Relaxed structures from a DFT study of these cases:
- Rh (Fm-3m)
- pseudomorphic Rh on Pd(111)

They can include metastable forms and reference structures, such as a clean host or a free molecule. Learned potentials proposed many of the starting structures, and made any amorphous part.

Whole layers (Pd8Rh, net moment 4.8 μB), relaxed in r2SCAN+rVV10 with the first 2 atoms held:
9
Lattice="2.7509 0 0 1.3755 2.3824 0 0 0 37.7" pbc="T T F"
Pd 1.375 0.794 2
Pd 2.751 1.588 4.246
Pd 0 0 6.486
Pd 1.376 0.794 8.735
Pd 2.752 1.588 10.986
Pd 1.376 2.382 13.242
Pd 1.377 0.793 15.505
Pd 2.753 1.587 17.767
Rh 1.378 2.381 19.938

Whole layers (Pd8Rh, net moment 4.8 μB), relaxed in r2SCAN+rVV10 with the first 2 atoms held:
9
Lattice="2.7509 0 0 1.3755 2.3824 0 0 0 37.7" pbc="T T F"
Pd 1.375 0.794 2
Pd 2.751 1.588 4.246
Pd 1.376 2.382 6.486
Pd 1.376 0.794 8.735
Pd 2.751 1.587 10.985
Pd 1.376 2.381 13.237
Pd 1.376 0.793 15.496
Pd 2.751 1.587 17.767
Rh 1.376 0.793 19.948

Whole layers (Pd8Rh, net moment 1.2 μB), relaxed in PBEsol with the first 2 atoms held:
9
Lattice="2.7403 0 0 1.3701 2.3732 0 0 0 37.5545" pbc="T T F"
Pd 1.37 0.791 1.992
Pd 2.74 1.582 4.23
Pd 0 0 6.46
Pd 1.37 0.791 8.695
Pd 2.74 1.582 10.932
Pd 0 0 13.172
Pd 1.37 0.791 15.416
Pd 2.74 1.582 17.65
Rh 0 0 19.809

Whole layers (Pd8Rh, net moment 1.8 μB), relaxed in rev-vdW-DF2 with the first 2 atoms held:
9
Lattice="2.769 0 0 1.3845 2.3981 0 0 0 37.9481" pbc="T T F"
Pd 1.385 0.799 2.013
Pd 2.769 1.599 4.274
Pd 0 0 6.527
Pd 1.384 0.799 8.785
Pd 2.769 1.599 11.045
Pd 2.769 0 13.309
Pd 1.384 0.8 15.577
Pd 2.768 1.599 17.837
Rh 2.769 0 20.019

Whole layers (Pd8Rh, net moment 3.7 μB), relaxed in RPBE with the first 2 atoms held:
9
Lattice="2.8144 0 0 1.4072 2.4373 0 0 0 38.5694" pbc="T T F"
Pd 1.407 0.812 2.046
Pd 2.814 1.625 4.344
Pd 0 0 6.632
Pd 1.407 0.812 8.93
Pd 2.814 1.625 11.229
Pd 0 0 13.533
Pd 1.407 0.813 15.844
Pd 2.814 1.625 18.149
Rh 2.814 0 20.355

Whole layers (Pd8Rh2, net moment 5.3 μB), relaxed in r2SCAN+rVV10 with the first 2 atoms held:
10
Lattice="2.7509 0 0 1.3755 2.3824 0 0 0 37.7" pbc="T T F"
Pd 1.375 0.794 2
Pd 2.751 1.588 4.246
Pd 1.377 2.381 6.487
Pd 1.378 0.791 8.736
Pd 2.755 1.585 10.987
Pd 1.38 2.378 13.239
Pd 1.381 0.789 15.499
Pd 2.757 1.583 17.768
Rh 1.381 2.377 19.991
Rh 1.38 0.789 22.094

Whole layers (Pd8Rh2, net moment 6.1 μB), relaxed in r2SCAN+rVV10 with the first 2 atoms held:
10
Lattice="2.7509 0 0 1.3755 2.3824 0 0 0 37.7" pbc="T T F"
Pd 1.375 0.794 2
Pd 2.751 1.588 4.246
Pd 1.376 2.381 6.486
Pd 1.377 0.792 8.736
Pd 2.753 1.585 10.986
Pd 1.378 2.378 13.239
Pd 1.378 0.789 15.498
Pd 2.754 1.582 17.765
Rh 1.379 2.376 19.981
Rh 2.754 1.582 22.087

Whole layers (Pd8Rh2), relaxed in PBEsol with the first 2 atoms held:
10
Lattice="2.7403 0 0 1.3701 2.3732 0 0 0 37.5545" pbc="T T F"
Pd 1.37 0.791 1.992
Pd 2.74 1.582 4.23
Pd 0 0 6.46
Pd 1.37 0.791 8.694
Pd 2.74 1.582 10.93
Pd 1.37 2.373 13.17
Pd 1.371 0.791 15.413
Pd 2.741 1.582 17.656
Rh 1.37 2.373 19.848
Rh 2.741 1.582 21.93

Whole layers (Pd8Rh2), relaxed in rev-vdW-DF2 with the first 2 atoms held:
10
Lattice="2.769 0 0 1.3845 2.3981 0 0 0 37.9481" pbc="T T F"
Pd 1.385 0.799 2.013
Pd 2.769 1.599 4.274
Pd 0 0 6.527
Pd 1.385 0.799 8.784
Pd 2.769 1.599 11.044
Pd 0 0 13.306
Pd 1.385 0.799 15.573
Pd 2.769 1.599 17.839
Rh 0 0 20.05
Rh 2.769 1.599 22.146

Whole layers (Pd8Rh2, net moment 2.9 μB), relaxed in RPBE with the first 2 atoms held:
10
Lattice="2.8144 0 0 1.4072 2.4373 0 0 0 38.5694" pbc="T T F"
Pd 1.407 0.812 2.046
Pd 2.814 1.625 4.344
Pd 0 0 6.633
Pd 1.407 0.813 8.93
Pd 2.814 1.625 11.229
Pd 2.814 0.001 13.53
Pd 1.407 0.813 15.836
Pd 2.814 1.626 18.143
Rh 2.814 0.001 20.381
Rh 2.814 1.626 22.488

Whole layers (Pd8Rh3, net moment 6.3 μB), relaxed in r2SCAN+rVV10 with the first 2 atoms held:
11
Lattice="2.7509 0 0 1.3755 2.3824 0 0 0 37.7" pbc="T T F"
Pd 1.375 0.794 2
Pd 2.751 1.588 4.246
Pd 0.001 0 6.486
Pd 1.376 0.795 8.735
Pd 2.752 1.589 10.985
Pd 0.002 0.002 13.237
Pd 1.377 0.796 15.494
Pd 2.753 1.591 17.759
Rh 0.003 0.002 19.978
Rh 2.754 1.591 22.113
Rh 0.003 0.003 24.223

Whole layers (Pd8Rh3, net moment 2.8 μB), relaxed in r2SCAN+rVV10 with the first 2 atoms held:
11
Lattice="2.7509 0 0 1.3755 2.3824 0 0 0 37.7" pbc="T T F"
Pd 1.375 0.794 2
Pd 2.751 1.588 4.246
Pd 1.376 2.382 6.486
Pd 1.377 0.793 8.736
Pd 2.753 1.587 10.986
Pd 1.378 2.381 13.239
Pd 1.378 0.793 15.496
Pd 2.753 1.588 17.748
Rh 0.002 0.001 19.967
Rh 2.753 1.59 22.069
Rh 1.377 0.796 24.173

Whole layers (Pd8Rh3), relaxed in PBEsol with the first 2 atoms held:
11
Lattice="2.7403 0 0 1.3701 2.3732 0 0 0 37.5545" pbc="T T F"
Pd 1.37 0.791 1.992
Pd 2.74 1.582 4.23
Pd 0 0 6.459
Pd 1.37 0.791 8.694
Pd 2.74 1.582 10.929
Pd 0 0 13.168
Pd 1.37 0.791 15.412
Pd 2.74 1.582 17.652
Rh 1.37 2.373 19.859
Rh 2.74 1.582 21.959
Rh 1.37 0.791 24.061

Whole layers (Pd8Rh3), relaxed in rev-vdW-DF2 with the first 2 atoms held:
11
Lattice="2.769 0 0 1.3845 2.3981 0 0 0 37.9481" pbc="T T F"
Pd 1.385 0.799 2.013
Pd 2.769 1.599 4.274
Pd 1.385 2.398 6.528
Pd 1.385 0.799 8.787
Pd 2.77 1.598 11.046
Pd 1.386 2.397 13.31
Pd 1.386 0.799 15.578
Pd 2.77 1.599 17.843
Rh 0.001 0 20.07
Rh 2.77 1.599 22.182
Rh 1.386 0.799 24.299

Whole layers (Pd8Rh3, net moment 2 μB), relaxed in RPBE with the first 2 atoms held:
11
Lattice="2.8144 0 0 1.4072 2.4373 0 0 0 38.5694" pbc="T T F"
Pd 1.407 0.812 2.046
Pd 2.814 1.625 4.344
Pd 0 0 6.633
Pd 1.407 0.812 8.931
Pd 2.814 1.625 11.229
Pd 0 0 13.531
Pd 1.407 0.813 15.838
Pd 2.814 1.625 18.14
Rh 0 0 20.395
Rh 2.814 1.625 22.517
Rh 1.407 0.812 24.649

Whole layers (Pd8Rh, net moment 4.9 μB), relaxed in r2SCAN+rVV10 with the first 2 atoms held:
9
Lattice="2.7509 0 0 1.3755 2.3824 0 0 0 37.7" pbc="T T F"
Pd 1.375 0.794 2
Pd 2.751 1.588 4.246
Pd 1.378 2.381 6.486
Pd 1.381 0.791 8.736
Pd 2.759 1.583 10.991
Pd 1.385 2.377 13.254
Pd 1.385 0.788 15.523
Rh 2.76 1.583 17.71
Pd 1.385 2.377 19.916

Whole layers (Pd8Rh, net moment 4.9 μB), relaxed in r2SCAN+rVV10 with the first 2 atoms held:
9
Lattice="2.7509 0 0 1.3755 2.3824 0 0 0 37.7" pbc="T T F"
Pd 1.375 0.794 2
Pd 2.751 1.588 4.246
Pd 0 0 6.485
Pd 1.375 0.794 8.734
Pd 2.75 1.588 10.987
Pd 2.749 0 13.248
Pd 1.373 0.794 15.516
Rh 2.749 1.588 17.702
Pd 1.374 0.794 19.908

Whole layers (Pd8Rh), relaxed in PBEsol with the first 2 atoms held:
9
Lattice="2.7403 0 0 1.3701 2.3732 0 0 0 37.5545" pbc="T T F"
Pd 1.37 0.791 1.992
Pd 2.74 1.582 4.23
Pd 0 0 6.46
Pd 1.371 0.791 8.695
Pd 2.741 1.582 10.934
Pd 1.371 2.373 13.176
Pd 1.371 0.791 15.413
Rh 2.741 1.582 17.571
Pd 1.371 2.373 19.752

Whole layers (Pd8Rh), relaxed in rev-vdW-DF2 with the first 2 atoms held:
9
Lattice="2.769 0 0 1.3845 2.3981 0 0 0 37.9481" pbc="T T F"
Pd 1.385 0.799 2.013
Pd 2.769 1.599 4.274
Pd 0 0 6.527
Pd 1.385 0.799 8.786
Pd 2.77 1.598 11.048
Pd 1.385 2.398 13.313
Pd 1.385 0.799 15.572
Rh 2.77 1.598 17.748
Pd 1.385 2.398 19.951

Whole layers (Pd8Rh, net moment 3 μB), relaxed in RPBE with the first 2 atoms held:
9
Lattice="2.8144 0 0 1.4072 2.4373 0 0 0 38.5694" pbc="T T F"
Pd 1.407 0.812 2.046
Pd 2.814 1.625 4.344
Pd 0 0 6.631
Pd 1.407 0.812 8.93
Pd 2.814 1.625 11.232
Pd 0 0 13.539
Pd 1.407 0.813 15.847
Rh 2.814 1.625 18.055
Pd 2.814 0 20.291
